Relaxed crystal structures

HoTi53C27N27 (P1), relaxed in r2SCAN:
{"group": "P1", "cell": {"a": 10.94, "b": 10.931, "c": 10.958, "alpha": 65.04, "beta": 115.1, "gamma": 94.41}, "sites": [["Ho", "1a", 0.065, 0.1043, 0.4014], ["Ti", "1a", 0.8235, 0.0093, 0.0345], ["Ti", "1a", 0.8793, 0.9533, 0.8155], ["Ti", "1a", 0.6385, 0.861, 0.4431], ["Ti", "1a", 0.6942, 0.8046, 0.2233], ["Ti", "1a", 0.4544, 0.7129, 0.8512], ["Ti", "1a", 0.5096, 0.6564, 0.6308], ["Ti", "1a", 0.269, 0.5657, 0.2581], ["Ti", "1a", 0.3246, 0.5092, 0.0382], ["Ti", "1a", 0.0833, 0.4169, 0.6658], ["Ti", "1a", 0.1404, 0.3633, 0.4472], ["Ti", "1a", 0.8956, 0.2716, 0.0675], ["Ti", "1a", 0.9534, 0.2128, 0.8522], ["Ti", "1a", 0.7101, 0.1208, 0.4809], ["Ti", "1a", 0.765, 0.0637, 0.2592], ["Ti", "1a", 0.5284, 0.9721, 0.8884], ["Ti", "1a", 0.5832, 0.9154, 0.6681], ["Ti", "1a", 0.3427, 0.8238, 0.295], ["Ti", "1a", 0.3984, 0.7677, 0.0758], ["Ti", "1a", 0.1582, 0.6726, 0.7051], ["Ti", "1a", 0.2132, 0.6194, 0.4827], ["Ti", "1a", 0.972, 0.5297, 0.1089], ["Ti", "1a", 0.0274, 0.472, 0.8892], ["Ti", "1a", 0.7867, 0.3805, 0.5174], ["Ti", "1a", 0.8392, 0.3256, 0.2967], ["Ti", "1a", 0.602, 0.2322, 0.9247], ["Ti", "1a", 0.6577, 0.1755, 0.7051], ["Ti", "1a", 0.417, 0.0836, 0.3315], ["Ti", "1a", 0.472, 0.0266, 0.1123], ["Ti", "1a", 0.2329, 0.9342, 0.7421], ["Ti", "1a", 0.2892, 0.8753, 0.5217], ["Ti", "1a", 0.0464, 0.7871, 0.1467], ["Ti", "1a", 0.1017, 0.7311, 0.9271], ["Ti", "1a", 0.8608, 0.6387, 0.5544], ["Ti", "1a", 0.9162, 0.5825, 0.3345], ["Ti", "1a", 0.6755, 0.4916, 0.9612], ["Ti", "1a", 0.731, 0.4351, 0.7408], ["Ti", "1a", 0.4907, 0.344, 0.369], ["Ti", "1a", 0.5457, 0.2869, 0.1486], ["Ti", "1a", 0.3077, 0.1957, 0.7797], ["Ti", "1a", 0.3647, 0.139, 0.5594], ["Ti", "1a", 0.1212, 0.0458, 0.1803], ["Ti", "1a", 0.176, 0.9899, 0.9638], ["Ti", "1a", 0.9342, 0.8969, 0.5926], ["Ti", "1a", 0.9904, 0.838, 0.3721], ["Ti", "1a", 0.7501, 0.7506, 0.9985], ["Ti", "1a", 0.8052, 0.694, 0.7787], ["Ti", "1a", 0.5648, 0.6025, 0.406], ["Ti", "1a", 0.62, 0.5464, 0.1861], ["Ti", "1a", 0.3803, 0.4542, 0.8139], ["Ti", "1a", 0.4358, 0.3982, 0.594], ["Ti", "1a", 0.1964, 0.3093, 0.2179], ["Ti", "1a", 0.25, 0.25, 0.0005], ["Ti", "1a", 0.0088, 0.1584, 0.63], ["C", "1a", -0.0001, -0.0002, -0.0012], ["C", "1a", 0.8144, 0.8511, 0.4074], ["C", "1a", 0.6296, 0.7035, 0.8146], ["C", "1a", 0.4445, 0.5558, 0.2222], ["C", "1a", 0.2599, 0.4077, 0.6303], ["C", "1a", 0.0741, 0.2595, 0.0362], ["C", "1a", 0.8796, 0.1116, 0.446], ["C", "1a", 0.7028, 0.9625, 0.8506], ["C", "1a", 0.5185, 0.8144, 0.2592], ["C", "1a", 0.3341, 0.6656, 0.6674], ["C", "1a", 0.1484, 0.5194, 0.0732], ["C", "1a", 0.9627, 0.3706, 0.4816], ["C", "1a", 0.7773, 0.2227, 0.8876], ["C", "1a", 0.5928, 0.0738, 0.2959], ["C", "1a", 0.4078, 0.9254, 0.7043], ["C", "1a", 0.2223, 0.7776, 0.1108], ["C", "1a", 0.0369, 0.6284, 0.5188], ["C", "1a", 0.8513, 0.4823, 0.9246], ["C", "1a", 0.6659, 0.334, 0.3333], ["C", "1a", 0.4823, 0.1853, 0.7415], ["C", "1a", 0.2967, 0.0365, 0.1475], ["C", "1a", 0.1136, 0.8776, 0.563], ["C", "1a", 0.9255, 0.742, 0.9616], ["C", "1a", 0.7405, 0.5925, 0.3703], ["C", "1a", 0.5558, 0.4446, 0.7778], ["C", "1a", 0.3708, 0.2969, 0.1846], ["C", "1a", 0.1914, 0.1506, 0.6021], ["N", "1a", 0.9374, 0.0524, 0.2113], ["N", "1a", 0.7586, 0.9069, 0.6296], ["N", "1a", 0.574, 0.7591, 0.037], ["N", "1a", 0.3891, 0.611, 0.4444], ["N", "1a", 0.2042, 0.4617, 0.8528], ["N", "1a", 0.0157, 0.3276, 0.2505], ["N", "1a", 0.8327, 0.167, 0.6666], ["N", "1a", 0.6476, 0.0181, 0.0737], ["N", "1a", 0.4634, 0.8693, 0.4816], ["N", "1a", 0.2783, 0.7216, 0.8896], ["N", "1a", 0.0927, 0.5748, 0.2962], ["N", "1a", 0.9072, 0.4259, 0.7034], ["N", "1a", 0.7217, 0.2783, 0.1105], ["N", "1a", 0.5365, 0.1298, 0.5189], ["N", "1a", 0.3525, 0.981, 0.9267], ["N", "1a", 0.167, 0.8324, 0.3331], ["N", "1a", 0.9812, 0.6846, 0.741], ["N", "1a", 0.7956, 0.5377, 0.1477], ["N", "1a", 0.6109, 0.3892, 0.5554], ["N", "1a", 0.427, 0.2409, 0.9642], ["N", "1a", 0.251, 0.0919, 0.3683], ["N", "1a", 0.0555, 0.9442, 0.778], ["N", "1a", 0.87, 0.7954, 0.1848], ["N", "1a", 0.6851, 0.648, 0.5924], ["N", "1a", 0.5004, 0.5, 0.0002], ["N", "1a", 0.3153, 0.3526, 0.4075], ["N", "1a", 0.1298, 0.2037, 0.8153]]}

Ti53CdC27N27 (P1), relaxed in r2SCAN:
{"group": "P1", "cell": {"a": 10.93, "b": 10.922, "c": 10.949, "alpha": 65.04, "beta": 115.1, "gamma": 94.41}, "sites": [["Cd", "1a", 0.0648, 0.0989, 0.4143], ["Ti", "1a", 0.8231, 0.0092, 0.0336], ["Ti", "1a", 0.8789, 0.9536, 0.8146], ["Ti", "1a", 0.6391, 0.8612, 0.4433], ["Ti", "1a", 0.695, 0.8052, 0.2233], ["Ti", "1a", 0.454, 0.7131, 0.8509], ["Ti", "1a", 0.5097, 0.6565, 0.6308], ["Ti", "1a", 0.2683, 0.5654, 0.2582], ["Ti", "1a", 0.3246, 0.5088, 0.0388], ["Ti", "1a", 0.0833, 0.4162, 0.666], ["Ti", "1a", 0.1403, 0.3607, 0.447], ["Ti", "1a", 0.8982, 0.2694, 0.0721], ["Ti", "1a", 0.9534, 0.2126, 0.8531], ["Ti", "1a", 0.7093, 0.1211, 0.4807], ["Ti", "1a", 0.7683, 0.0644, 0.2607], ["Ti", "1a", 0.5279, 0.9724, 0.8878], ["Ti", "1a", 0.582, 0.9159, 0.6673], ["Ti", "1a", 0.3426, 0.8245, 0.2952], ["Ti", "1a", 0.3985, 0.7676, 0.0763], ["Ti", "1a", 0.1584, 0.6713, 0.7057], ["Ti", "1a", 0.2132, 0.6195, 0.4828], ["Ti", "1a", 0.972, 0.5309, 0.1081], ["Ti", "1a", 0.0273, 0.4716, 0.8901], ["Ti", "1a", 0.7867, 0.3802, 0.5174], ["Ti", "1a", 0.8414, 0.3234, 0.2976], ["Ti", "1a", 0.6033, 0.2319, 0.9256], ["Ti", "1a", 0.6574, 0.1758, 0.705], ["Ti", "1a", 0.4172, 0.0838, 0.3307], ["Ti", "1a", 0.4727, 0.0265, 0.1126], ["Ti", "1a", 0.2325, 0.935, 0.7409], ["Ti", "1a", 0.2868, 0.8773, 0.5205], ["Ti", "1a", 0.0462, 0.788, 0.1467], ["Ti", "1a", 0.1018, 0.7316, 0.9265], ["Ti", "1a", 0.8611, 0.639, 0.5544], ["Ti", "1a", 0.9167, 0.5822, 0.3342], ["Ti", "1a", 0.6765, 0.4915, 0.962], ["Ti", "1a", 0.7313, 0.4352, 0.7412], ["Ti", "1a", 0.4898, 0.3437, 0.3689], ["Ti", "1a", 0.5464, 0.2866, 0.149], ["Ti", "1a", 0.3088, 0.1962, 0.7807], ["Ti", "1a", 0.3616, 0.1391, 0.5577], ["Ti", "1a", 0.1202, 0.0467, 0.1832], ["Ti", "1a", 0.1761, 0.9904, 0.9638], ["Ti", "1a", 0.935, 0.8978, 0.5918], ["Ti", "1a", 0.9915, 0.8403, 0.3726], ["Ti", "1a", 0.7498, 0.7509, 0.9981], ["Ti", "1a", 0.805, 0.6943, 0.7784], ["Ti", "1a", 0.5648, 0.6025, 0.4061], ["Ti", "1a", 0.6202, 0.5464, 0.1862], ["Ti", "1a", 0.381, 0.4541, 0.8145], ["Ti", "1a", 0.4358, 0.3979, 0.5943], ["Ti", "1a", 0.1943, 0.3065, 0.2203], ["Ti", "1a", 0.25, 0.25, 0.0013], ["Ti", "1a", 0.0093, 0.1583, 0.6292], ["C", "1a", 0.0001, 0.0002, -0.001], ["C", "1a", 0.8156, 0.852, 0.4076], ["C", "1a", 0.6293, 0.7038, 0.8144], ["C", "1a", 0.4445, 0.5556, 0.2224], ["C", "1a", 0.26, 0.4076, 0.6303], ["C", "1a", 0.0741, 0.2591, 0.0373], ["C", "1a", 0.8777, 0.112, 0.4459], ["C", "1a", 0.7026, 0.9629, 0.8503], ["C", "1a", 0.5188, 0.8146, 0.2593], ["C", "1a", 0.3341, 0.6657, 0.6674], ["C", "1a", 0.1484, 0.5191, 0.0737], ["C", "1a", 0.9632, 0.3697, 0.4816], ["C", "1a", 0.7775, 0.2227, 0.8881], ["C", "1a", 0.593, 0.074, 0.2958], ["C", "1a", 0.4064, 0.926, 0.7032], ["C", "1a", 0.2223, 0.778, 0.1109], ["C", "1a", 0.0371, 0.6285, 0.5187], ["C", "1a", 0.8516, 0.482, 0.9251], ["C", "1a", 0.6663, 0.3341, 0.3333], ["C", "1a", 0.4821, 0.1854, 0.7413], ["C", "1a", 0.2966, 0.0365, 0.1479], ["C", "1a", 0.1142, 0.8753, 0.5643], ["C", "1a", 0.9255, 0.7422, 0.9615], ["C", "1a", 0.7408, 0.5925, 0.3703], ["C", "1a", 0.5561, 0.4446, 0.7781], ["C", "1a", 0.3705, 0.2968, 0.1849], ["C", "1a", 0.1929, 0.1515, 0.6039], ["N", "1a", 0.9377, 0.053, 0.2101], ["N", "1a", 0.7587, 0.9069, 0.6297], ["N", "1a", 0.5739, 0.7591, 0.0369], ["N", "1a", 0.389, 0.6111, 0.4445], ["N", "1a", 0.2042, 0.4618, 0.8529], ["N", "1a", 0.0158, 0.3282, 0.2494], ["N", "1a", 0.8327, 0.1674, 0.6665], ["N", "1a", 0.6481, 0.0182, 0.074], ["N", "1a", 0.463, 0.8695, 0.4814], ["N", "1a", 0.2784, 0.7215, 0.89], ["N", "1a", 0.0927, 0.5748, 0.2962], ["N", "1a", 0.9073, 0.4257, 0.7037], ["N", "1a", 0.723, 0.2777, 0.1119], ["N", "1a", 0.5364, 0.1298, 0.5186], ["N", "1a", 0.3527, 0.981, 0.927], ["N", "1a", 0.1666, 0.8333, 0.3335], ["N", "1a", 0.9812, 0.6846, 0.741], ["N", "1a", 0.7957, 0.5377, 0.1477], ["N", "1a", 0.6109, 0.3891, 0.5556], ["N", "1a", 0.4272, 0.2409, 0.9642], ["N", "1a", 0.2509, 0.0926, 0.3669], ["N", "1a", 0.0556, 0.9448, 0.7769], ["N", "1a", 0.87, 0.7958, 0.1847], ["N", "1a", 0.6853, 0.6481, 0.5926], ["N", "1a", 0.5006, 0.4999, 0.0006], ["N", "1a", 0.3145, 0.3517, 0.4078], ["N", "1a", 0.1297, 0.2036, 0.8156]]}

Ti53GaC27N27 (P1), relaxed in r2SCAN:
{"group": "P1", "cell": {"a": 10.909, "b": 10.901, "c": 10.927, "alpha": 65.04, "beta": 115.1, "gamma": 94.41}, "sites": [["Ga", "1a", 0.0646, 0.0976, 0.4175], ["Ti", "1a", 0.8234, 0.0094, 0.0346], ["Ti", "1a", 0.8796, 0.9529, 0.8158], ["Ti", "1a", 0.6387, 0.8614, 0.4432], ["Ti", "1a", 0.6949, 0.8052, 0.2235], ["Ti", "1a", 0.4537, 0.7133, 0.8505], ["Ti", "1a", 0.5094, 0.6566, 0.6307], ["Ti", "1a", 0.2684, 0.5651, 0.2582], ["Ti", "1a", 0.3241, 0.5089, 0.0383], ["Ti", "1a", 0.0834, 0.4166, 0.6657], ["Ti", "1a", 0.1394, 0.3605, 0.446], ["Ti", "1a", 0.8986, 0.2687, 0.0732], ["Ti", "1a", 0.9533, 0.2124, 0.8533], ["Ti", "1a", 0.711, 0.1211, 0.4803], ["Ti", "1a", 0.7679, 0.0645, 0.2603], ["Ti", "1a", 0.5278, 0.9726, 0.8879], ["Ti", "1a", 0.5829, 0.9162, 0.6679], ["Ti", "1a", 0.3423, 0.8246, 0.295], ["Ti", "1a", 0.3984, 0.7677, 0.0759], ["Ti", "1a", 0.1578, 0.6741, 0.7037], ["Ti", "1a", 0.213, 0.6199, 0.4825], ["Ti", "1a", 0.9721, 0.5298, 0.109], ["Ti", "1a", 0.0274, 0.4717, 0.8901], ["Ti", "1a", 0.787, 0.3803, 0.5173], ["Ti", "1a", 0.842, 0.3235, 0.2972], ["Ti", "1a", 0.6027, 0.2319, 0.9251], ["Ti", "1a", 0.6577, 0.1757, 0.7049], ["Ti", "1a", 0.4171, 0.0838, 0.3314], ["Ti", "1a", 0.4719, 0.0269, 0.112], ["Ti", "1a", 0.2322, 0.9352, 0.7406], ["Ti", "1a", 0.2868, 0.8785, 0.5197], ["Ti", "1a", 0.0463, 0.7877, 0.1473], ["Ti", "1a", 0.1017, 0.7313, 0.9268], ["Ti", "1a", 0.8611, 0.6393, 0.5544], ["Ti", "1a", 0.9166, 0.5822, 0.3345], ["Ti", "1a", 0.6763, 0.4912, 0.9621], ["Ti", "1a", 0.7312, 0.4349, 0.7415], ["Ti", "1a", 0.4901, 0.3433, 0.369], ["Ti", "1a", 0.546, 0.2864, 0.1489], ["Ti", "1a", 0.3069, 0.1957, 0.7782], ["Ti", "1a", 0.3615, 0.1388, 0.5568], ["Ti", "1a", 0.1202, 0.0469, 0.1842], ["Ti", "1a", 0.1759, 0.9904, 0.9638], ["Ti", "1a", 0.9348, 0.8981, 0.5915], ["Ti", "1a", 0.991, 0.8416, 0.3717], ["Ti", "1a", 0.7501, 0.7504, 0.999], ["Ti", "1a", 0.8051, 0.6938, 0.7788], ["Ti", "1a", 0.5648, 0.6023, 0.4062], ["Ti", "1a", 0.6201, 0.5461, 0.1862], ["Ti", "1a", 0.3801, 0.4541, 0.8139], ["Ti", "1a", 0.4351, 0.3976, 0.5939], ["Ti", "1a", 0.1939, 0.3057, 0.221], ["Ti", "1a", 0.2495, 0.25, 0.0011], ["Ti", "1a", 0.0088, 0.1584, 0.6288], ["C", "1a", -0.0002, 0.0001, -0.0001], ["C", "1a", 0.8151, 0.852, 0.4075], ["C", "1a", 0.6294, 0.7037, 0.8147], ["C", "1a", 0.4443, 0.5555, 0.2222], ["C", "1a", 0.2594, 0.4071, 0.6297], ["C", "1a", 0.074, 0.2592, 0.037], ["C", "1a", 0.8867, 0.1114, 0.4442], ["C", "1a", 0.7035, 0.9629, 0.8516], ["C", "1a", 0.5185, 0.8147, 0.2592], ["C", "1a", 0.3333, 0.6666, 0.6668], ["C", "1a", 0.1479, 0.5184, 0.0741], ["C", "1a", 0.963, 0.37, 0.4815], ["C", "1a", 0.7778, 0.2221, 0.889], ["C", "1a", 0.5927, 0.0742, 0.2963], ["C", "1a", 0.4069, 0.926, 0.7035], ["C", "1a", 0.2222, 0.7779, 0.111], ["C", "1a", 0.0371, 0.6296, 0.5186], ["C", "1a", 0.8519, 0.4814, 0.9261], ["C", "1a", 0.6667, 0.3333, 0.3333], ["C", "1a", 0.4813, 0.1852, 0.7407], ["C", "1a", 0.2962, 0.0369, 0.1483], ["C", "1a", 0.1116, 0.8864, 0.5568], ["C", "1a", 0.9258, 0.7409, 0.9627], ["C", "1a", 0.7407, 0.5925, 0.3703], ["C", "1a", 0.5558, 0.4445, 0.7779], ["C", "1a", 0.3701, 0.2962, 0.1853], ["C", "1a", 0.1866, 0.1489, 0.5943], ["N", "1a", 0.9447, 0.0559, 0.2216], ["N", "1a", 0.7592, 0.9074, 0.6295], ["N", "1a", 0.574, 0.7591, 0.037], ["N", "1a", 0.3889, 0.6111, 0.4445], ["N", "1a", 0.2037, 0.463, 0.8519], ["N", "1a", 0.0186, 0.3149, 0.2586], ["N", "1a", 0.8332, 0.1668, 0.6663], ["N", "1a", 0.6485, 0.0185, 0.0743], ["N", "1a", 0.4626, 0.8704, 0.4813], ["N", "1a", 0.2777, 0.7222, 0.8888], ["N", "1a", 0.0924, 0.5738, 0.2962], ["N", "1a", 0.9072, 0.4258, 0.7037], ["N", "1a", 0.7223, 0.2777, 0.1114], ["N", "1a", 0.5366, 0.1295, 0.5182], ["N", "1a", 0.3519, 0.9815, 0.9258], ["N", "1a", 0.1666, 0.8333, 0.3334], ["N", "1a", 0.9814, 0.6853, 0.7406], ["N", "1a", 0.7963, 0.5369, 0.1481], ["N", "1a", 0.611, 0.3889, 0.5556], ["N", "1a", 0.426, 0.2407, 0.9629], ["N", "1a", 0.2403, 0.0931, 0.3695], ["N", "1a", 0.0555, 0.9446, 0.7773], ["N", "1a", 0.8703, 0.7965, 0.1851], ["N", "1a", 0.6852, 0.6481, 0.5927], ["N", "1a", 0.5001, 0.4999, 0.0002], ["N", "1a", 0.3146, 0.3518, 0.4075], ["N", "1a", 0.1297, 0.2035, 0.8148]]}

Ti53PdC27N27 (P1), relaxed in r2SCAN:
{"group": "P1", "cell": {"a": 10.921, "b": 10.911, "c": 10.947, "alpha": 65.06, "beta": 115.12, "gamma": 94.41}, "sites": [["Pd", "1a", 0.065, 0.0853, 0.4482], ["Ti", "1a", 0.823, 0.0091, 0.0342], ["Ti", "1a", 0.8784, 0.954, 0.8146], ["Ti", "1a", 0.6395, 0.8613, 0.443], ["Ti", "1a", 0.6953, 0.8052, 0.223], ["Ti", "1a", 0.4541, 0.7129, 0.851], ["Ti", "1a", 0.5091, 0.6567, 0.6307], ["Ti", "1a", 0.2676, 0.5652, 0.2581], ["Ti", "1a", 0.3244, 0.5082, 0.0393], ["Ti", "1a", 0.0834, 0.4168, 0.6661], ["Ti", "1a", 0.1393, 0.3584, 0.4457], ["Ti", "1a", 0.9004, 0.2679, 0.0759], ["Ti", "1a", 0.9533, 0.2129, 0.8538], ["Ti", "1a", 0.7119, 0.1208, 0.4809], ["Ti", "1a", 0.772, 0.0651, 0.2614], ["Ti", "1a", 0.5281, 0.9725, 0.8869], ["Ti", "1a", 0.5813, 0.9161, 0.6662], ["Ti", "1a", 0.3424, 0.8254, 0.2952], ["Ti", "1a", 0.3987, 0.7675, 0.0766], ["Ti", "1a", 0.1579, 0.6739, 0.7052], ["Ti", "1a", 0.2131, 0.6194, 0.4833], ["Ti", "1a", 0.9719, 0.5308, 0.1087], ["Ti", "1a", 0.0271, 0.4716, 0.8908], ["Ti", "1a", 0.7862, 0.3802, 0.5168], ["Ti", "1a", 0.8445, 0.3214, 0.2979], ["Ti", "1a", 0.604, 0.2319, 0.9257], ["Ti", "1a", 0.6564, 0.1757, 0.7046], ["Ti", "1a", 0.4176, 0.084, 0.3314], ["Ti", "1a", 0.4741, 0.0266, 0.1135], ["Ti", "1a", 0.2338, 0.9342, 0.742], ["Ti", "1a", 0.2846, 0.8802, 0.5185], ["Ti", "1a", 0.0459, 0.7891, 0.1465], ["Ti", "1a", 0.1017, 0.7318, 0.927], ["Ti", "1a", 0.8612, 0.6389, 0.5543], ["Ti", "1a", 0.9171, 0.5825, 0.3343], ["Ti", "1a", 0.677, 0.4913, 0.9622], ["Ti", "1a", 0.7317, 0.4351, 0.7416], ["Ti", "1a", 0.4892, 0.3431, 0.3686], ["Ti", "1a", 0.5476, 0.2866, 0.1498], ["Ti", "1a", 0.3075, 0.1947, 0.7797], ["Ti", "1a", 0.3575, 0.1389, 0.5548], ["Ti", "1a", 0.1194, 0.0481, 0.1857], ["Ti", "1a", 0.1757, 0.9905, 0.9646], ["Ti", "1a", 0.9344, 0.8974, 0.5918], ["Ti", "1a", 0.9925, 0.8434, 0.3726], ["Ti", "1a", 0.7494, 0.7512, 0.9974], ["Ti", "1a", 0.8046, 0.6942, 0.7784], ["Ti", "1a", 0.5646, 0.6024, 0.4062], ["Ti", "1a", 0.6204, 0.5457, 0.1863], ["Ti", "1a", 0.381, 0.454, 0.8146], ["Ti", "1a", 0.4356, 0.3974, 0.5943], ["Ti", "1a", 0.1924, 0.3045, 0.2217], ["Ti", "1a", 0.2501, 0.249, 0.0025], ["Ti", "1a", 0.0093, 0.1589, 0.6298], ["C", "1a", 0, 0.0003, -0.0009], ["C", "1a", 0.8159, 0.8522, 0.4075], ["C", "1a", 0.6291, 0.7039, 0.8141], ["C", "1a", 0.4443, 0.5554, 0.2224], ["C", "1a", 0.2595, 0.408, 0.6298], ["C", "1a", 0.0741, 0.2595, 0.0371], ["C", "1a", 0.8785, 0.1124, 0.4446], ["C", "1a", 0.7024, 0.963, 0.8499], ["C", "1a", 0.519, 0.8147, 0.2594], ["C", "1a", 0.3341, 0.666, 0.6671], ["C", "1a", 0.1483, 0.5192, 0.0738], ["C", "1a", 0.9633, 0.3696, 0.4816], ["C", "1a", 0.7773, 0.2227, 0.8878], ["C", "1a", 0.5933, 0.074, 0.2953], ["C", "1a", 0.4061, 0.9262, 0.7029], ["C", "1a", 0.2222, 0.7782, 0.1113], ["C", "1a", 0.0369, 0.6288, 0.5183], ["C", "1a", 0.8516, 0.4822, 0.925], ["C", "1a", 0.6666, 0.3342, 0.333], ["C", "1a", 0.482, 0.1853, 0.7407], ["C", "1a", 0.2968, 0.0369, 0.1478], ["C", "1a", 0.1141, 0.8763, 0.5627], ["C", "1a", 0.9254, 0.7424, 0.9615], ["C", "1a", 0.741, 0.5925, 0.3703], ["C", "1a", 0.5558, 0.4444, 0.7779], ["C", "1a", 0.3707, 0.2968, 0.1846], ["C", "1a", 0.1929, 0.152, 0.6025], ["N", "1a", 0.9385, 0.0548, 0.2085], ["N", "1a", 0.7593, 0.9067, 0.6299], ["N", "1a", 0.5741, 0.759, 0.0371], ["N", "1a", 0.3887, 0.6111, 0.4445], ["N", "1a", 0.2039, 0.4633, 0.8517], ["N", "1a", 0.016, 0.3278, 0.2475], ["N", "1a", 0.8332, 0.1674, 0.6668], ["N", "1a", 0.648, 0.0182, 0.0736], ["N", "1a", 0.4633, 0.8699, 0.4811], ["N", "1a", 0.2785, 0.7219, 0.8903], ["N", "1a", 0.0925, 0.5752, 0.2961], ["N", "1a", 0.9072, 0.426, 0.7035], ["N", "1a", 0.7235, 0.2773, 0.112], ["N", "1a", 0.5377, 0.1297, 0.518], ["N", "1a", 0.3526, 0.9805, 0.9272], ["N", "1a", 0.1663, 0.834, 0.3335], ["N", "1a", 0.9809, 0.6849, 0.7411], ["N", "1a", 0.796, 0.5379, 0.1477], ["N", "1a", 0.6108, 0.389, 0.5554], ["N", "1a", 0.4264, 0.2408, 0.9626], ["N", "1a", 0.2496, 0.0937, 0.3642], ["N", "1a", 0.0557, 0.9448, 0.7775], ["N", "1a", 0.8699, 0.7962, 0.1843], ["N", "1a", 0.685, 0.6481, 0.5924], ["N", "1a", 0.5005, 0.4997, 0.0004], ["N", "1a", 0.3141, 0.3511, 0.4076], ["N", "1a", 0.1292, 0.2039, 0.8155]]}
